Relaxed structures from a DFT study of these cases:
- Ru in place of one Si atom in the top plane of the Si-terminated IrSi(011) surface; axes b < a < c
- Ru in place of one Si atom 1.5 Å below the Si-terminated IrSi(011) surface; axes b < a < c
- Ru in place of one Si atom 2.7 Å below the Si-terminated IrSi(011) surface; axes b < a < c
- Ru in place of one Si atom 4.5 Å below the Si-terminated IrSi(011) surface; axes b < a < c

They can include metastable forms, forms that only their symmetry keeps from distorting, and reference structures, such as a clean host or a free molecule. Many lattices were held, and may come from another functional. Learned potentials proposed many of the starting structures, and made any amorphous part.

A slab (32 Ir, 1 Ru and 31 Si atoms), relaxed in rev-vdW-DF2 with the first 20 atoms held:
64
Lattice="9.0045 0 0 -2.1388 8.7468 0 0 0 24.1" pbc="T T F"
Si 1.628 0.965 5.5
Si 7.384 2.563 5.5
Si 5.061 5.339 5.5
Si 1.812 6.936 5.5
Ir 3.87 0.513 6.288
Ir 8.356 0.492 6.288
Ir 2.784 4.865 6.288
Ir 7.303 4.887 6.288
Ir 0.675 2.987 6.55
Ir 5.194 3.008 6.55
Ir -0.377 7.381 6.55
Ir 4.108 7.36 6.55
Si 6.166 0.937 7.338
Si 2.918 2.535 7.338
Si 0.594 5.311 7.338
Si 6.351 6.908 7.338
Si 2.835 0.018 8.418
Si 8.591 1.615 8.418
Si 6.268 4.391 8.418
Si 3.02 5.989 8.418
Ir -0.472 3.928 9.248
Ir 4 3.915 9.247
Ir -1.578 8.286 9.239
Ir 2.966 8.309 9.216
Ir 0.848 6.436 9.448
Ir 1.891 2.023 9.476
Ir 6.418 2.069 9.451
Ir 5.327 6.401 9.491
Si 4.167 1.595 10.202
Si 1.797 4.355 10.245
Si -1.424 5.951 10.222
Si 5.225 8.736 10.265
Si 0.718 0.727 11.337
Si 4.183 5.094 11.341
Si 1.869 7.854 11.318
Si 7.434 3.467 11.35
Ir -0.437 7.389 12.029
Ir 5.148 3.01 12.112
Ir 3.018 1.135 12.229
Ir 0.66 3.029 12.154
Ir 4.081 7.404 12.159
Ir 1.978 5.546 12.339
Ir 6.462 5.502 12.308
Ir 7.566 1.141 12.375
Si 2.953 3.439 13.095
Si -0.263 5.116 13.134
Si 6.391 7.796 13.141
Si 5.248 0.701 13.156
Si -0.06 8.395 14.223
Si -0.344 2.524 14.347
Si 5.384 4.139 14.292
Si 3.072 6.824 14.323
Ir 2.029 2.017 14.859
Ir 6.347 2 14.988
Ir 5.385 6.458 14.996
Ir 7.615 4.607 15.114
Ir 0.828 6.213 15.121
Ir 4.24 0.118 15.227
Ir 8.861 0.201 15.173
Ir 3.128 4.527 15.18
Si 4.384 8.458 15.772
Si 4.161 2.487 15.884
Si -1.363 6.889 15.893
Ru 0.778 3.823 16.132

A slab (32 Ir, 1 Ru and 31 Si atoms), relaxed in rev-vdW-DF2 with the first 20 atoms held:
64
Lattice="9.0045 0 0 -2.1388 8.7468 0 0 0 24.1" pbc="T T F"
Si 1.628 0.965 5.5
Si 7.384 2.563 5.5
Si 5.061 5.339 5.5
Si 1.812 6.936 5.5
Ir 3.87 0.513 6.288
Ir 8.356 0.492 6.288
Ir 2.784 4.865 6.288
Ir 7.303 4.887 6.288
Ir 0.675 2.987 6.55
Ir 5.194 3.008 6.55
Ir -0.377 7.381 6.55
Ir 4.108 7.36 6.55
Si 6.166 0.937 7.338
Si 2.918 2.535 7.338
Si 0.594 5.311 7.338
Si 6.351 6.908 7.338
Si 2.835 0.018 8.418
Si 8.591 1.615 8.418
Si 6.268 4.391 8.418
Si 3.02 5.989 8.418
Ir -0.475 3.923 9.247
Ir 4.003 3.906 9.231
Ir -1.568 8.286 9.249
Ir 2.943 8.305 9.242
Ir 1.882 2.031 9.433
Ir 6.405 2.045 9.453
Ir 0.858 6.42 9.483
Ir 5.315 6.416 9.459
Si 1.818 4.344 10.213
Si -1.427 5.971 10.206
Si 4.116 1.567 10.256
Si 5.239 8.733 10.266
Si 0.775 0.726 11.348
Si 7.459 3.456 11.336
Si 4.214 5.075 11.319
Si 1.907 7.842 11.358
Ir 0.692 3.062 12
Ir 5.222 2.987 12.052
Ir -0.399 7.412 12.087
Ir 4.116 7.376 12.165
Ir 2.005 5.504 12.344
Ir 6.474 5.527 12.263
Ir 3.117 1.11 12.412
Ir 7.601 1.129 12.401
Si 3.165 3.421 13.143
Si -0.348 5.172 13.19
Si 5.338 0.629 13.304
Si 6.417 7.775 13.264
Si 5.727 3.824 14.256
Si 3.288 6.51 14.34
Si 0.095 8.226 14.296
Si -0.209 2.019 14.411
Ru 1.217 3.777 14.496
Ir 5.628 6.145 15.105
Ir 6.572 1.705 15.201
Ir 0.936 6.198 15.171
Ir 2.245 1.637 15.267
Ir 3.642 4.189 15.334
Ir 7.832 4.312 15.265
Ir -2.075 8.627 15.435
Ir 2.348 8.552 15.38
Si 4.6 8.12 15.875
Si 4.407 2.112 16.116
Si -1.173 6.532 16.126

A slab (32 Ir, 1 Ru and 31 Si atoms), relaxed in rev-vdW-DF2 with the first 20 atoms held:
64
Lattice="9.0045 0 0 -2.1388 8.7468 0 0 0 24.1" pbc="T T F"
Si 1.628 0.965 5.5
Si 7.384 2.563 5.5
Si 5.061 5.339 5.5
Si 1.812 6.936 5.5
Ir 3.87 0.513 6.288
Ir 8.356 0.492 6.288
Ir 2.784 4.865 6.288
Ir 7.303 4.887 6.288
Ir 0.675 2.987 6.55
Ir 5.194 3.008 6.55
Ir -0.377 7.381 6.55
Ir 4.108 7.36 6.55
Si 6.166 0.937 7.338
Si 2.918 2.535 7.338
Si 0.594 5.311 7.338
Si 6.351 6.908 7.338
Si 2.835 0.018 8.418
Si 8.591 1.615 8.418
Si 6.268 4.391 8.418
Si 3.02 5.989 8.418
Ir -0.48 3.936 9.233
Ir -1.566 8.27 9.248
Ir 2.95 8.312 9.214
Ir 4 3.919 9.251
Ir 6.419 2.065 9.448
Ir 0.837 6.437 9.432
Ir 5.31 6.405 9.445
Ir 1.891 2.043 9.465
Si 4.157 1.594 10.215
Si 7.551 5.929 10.232
Si 5.228 8.717 10.239
Si 1.811 4.385 10.282
Si 0.763 0.715 11.334
Si 1.926 7.8 11.332
Si 7.485 3.448 11.356
Si 4.241 5.04 11.368
Ir -0.403 7.383 11.966
Ir 0.705 2.998 12.13
Ir 5.209 2.982 12.126
Ir 4.133 7.345 12.145
Ir 3.083 1.1 12.268
Ir 7.577 1.106 12.327
Ir 2.037 5.476 12.447
Ir 6.563 5.47 12.375
Si 5.311 0.632 13.228
Si 3.03 3.365 13.216
Si 6.417 7.782 13.211
Si -0.206 5.028 13.263
Si -0.076 2.254 14.292
Si 5.758 3.916 14.324
Si 3.399 6.598 14.341
Ru 0.096 8.063 14.307
Ir 6.685 1.737 15.11
Ir 2.267 1.77 15.09
Ir 5.67 6.226 15.152
Ir 0.048 0.035 15.298
Ir 3.522 4.322 15.314
Ir 1.239 6.08 15.337
Ir -1.001 4.267 15.354
Ir 2.375 8.642 15.356
Si -1.073 6.616 15.844
Si 4.531 2.282 15.87
Si 1.25 3.762 15.916
Si 4.651 8.217 15.931

A slab (32 Ir, 1 Ru and 31 Si atoms), relaxed in rev-vdW-DF2 with the first 20 atoms held:
64
Lattice="9.0045 0 0 -2.1388 8.7468 0 0 0 24.1" pbc="T T F"
Si 1.628 0.965 5.5
Si 7.384 2.563 5.5
Si 5.061 5.339 5.5
Si 1.812 6.936 5.5
Ir 3.87 0.513 6.288
Ir 8.356 0.492 6.288
Ir 2.784 4.865 6.288
Ir 7.303 4.887 6.288
Ir 0.675 2.987 6.55
Ir 5.194 3.008 6.55
Ir -0.377 7.381 6.55
Ir 4.108 7.36 6.55
Si 6.166 0.937 7.338
Si 2.918 2.535 7.338
Si 0.594 5.311 7.338
Si 6.351 6.908 7.338
Si 2.835 0.018 8.418
Si 8.591 1.615 8.418
Si 6.268 4.391 8.418
Si 3.02 5.989 8.418
Ir -0.488 3.916 9.242
Ir 4.008 3.904 9.223
Ir -1.571 8.276 9.228
Ir 2.935 8.314 9.229
Ir 1.885 2.024 9.434
Ir 6.401 2.047 9.482
Ir 0.849 6.422 9.475
Ir 5.314 6.403 9.452
Si 1.82 4.323 10.188
Si 4.115 1.582 10.262
Si -1.437 5.957 10.262
Si 5.242 8.716 10.255
Si 0.805 0.646 11.344
Si 7.461 3.428 11.355
Si 4.244 5.023 11.361
Si 1.956 7.859 11.365
Ir 0.731 2.995 12.075
Ir -0.33 7.382 12.142
Ir 5.198 2.96 12.19
Ir 1.961 5.537 12.203
Ir 4.172 7.327 12.17
Ir 7.616 1.113 12.349
Ir 3.129 1.116 12.437
Ir 6.582 5.452 12.376
Si -0.206 5.007 13.23
Si 6.483 7.769 13.217
Si 5.408 0.615 13.281
Ru 3.009 3.53 13.304
Si 0.008 2.225 14.315
Si 5.771 3.869 14.393
Si 3.377 6.589 14.355
Si 0.194 8.257 14.363
Ir 6.733 1.733 15.145
Ir 1.142 6.084 15.087
Ir 5.684 6.193 15.132
Ir 2.298 1.824 15.222
Ir -0.998 4.263 15.334
Ir -2.02 8.711 15.327
Ir 2.422 8.644 15.355
Ir 3.596 4.359 15.519
Si 1.252 3.818 15.931
Si -1.056 6.61 15.866
Si 4.686 8.191 15.894
Si 4.567 2.233 15.971

A slab (32 Ir, 1 Ru and 31 Si atoms), relaxed in rev-vdW-DF2 with the first 20 atoms held:
64
Lattice="9.0045 0 0 -2.1388 8.7468 0 0 0 24.1" pbc="T T F"
Si 1.628 0.965 5.5
Si 7.384 2.563 5.5
Si 5.061 5.339 5.5
Si 1.812 6.936 5.5
Ir 3.87 0.513 6.288
Ir 8.356 0.492 6.288
Ir 2.784 4.865 6.288
Ir 7.303 4.887 6.288
Ir 0.675 2.987 6.55
Ir 5.194 3.008 6.55
Ir -0.377 7.381 6.55
Ir 4.108 7.36 6.55
Si 6.166 0.937 7.338
Si 2.918 2.535 7.338
Si 0.594 5.311 7.338
Si 6.351 6.908 7.338
Si 2.835 0.018 8.418
Si 8.591 1.615 8.418
Si 6.268 4.391 8.418
Si 3.02 5.989 8.418
Ir -1.603 8.302 9.083
Ir -0.494 3.92 9.208
Ir 3.995 3.915 9.211
Ir 2.923 8.288 9.228
Ir 1.88 2.018 9.426
Ir 6.387 2.044 9.446
Ir 0.803 6.444 9.465
Ir 5.333 6.39 9.455
Si 1.84 4.364 10.302
Si -1.429 5.921 10.331
Si 5.224 8.698 10.287
Si 4.121 1.557 10.358
Ru 1.058 0.268 11.369
Si 7.74 3.244 11.363
Si 4.501 4.763 11.403
Si 2.19 7.556 11.39
Ir 0.987 2.694 12.232
Ir 5.539 2.696 12.322
Ir 4.4 7.092 12.271
Ir 7.922 0.841 12.428
Ir 0.017 7.069 12.444
Ir 3.382 0.847 12.532
Ir 2.317 5.168 12.479
Ir 6.819 5.25 12.485
Si 5.634 0.375 13.252
Si 3.306 3.167 13.322
Si 0.042 4.731 13.262
Si 6.698 7.54 13.338
Si 0.071 2.158 14.448
Si 3.459 6.526 14.442
Si 5.829 3.859 14.452
Si 0.258 8.23 14.545
Ir 6.774 1.677 15.021
Ir 1.179 6.048 15.098
Ir 2.352 1.784 15.227
Ir 5.775 6.156 15.183
Ir -0.927 4.198 15.338
Ir 2.507 8.602 15.346
Ir 3.624 4.285 15.397
Ir -1.957 8.662 15.422
Si 4.625 2.197 15.96
Si 1.327 3.791 15.97
Si -0.989 6.541 15.973
Si 4.749 8.161 15.95
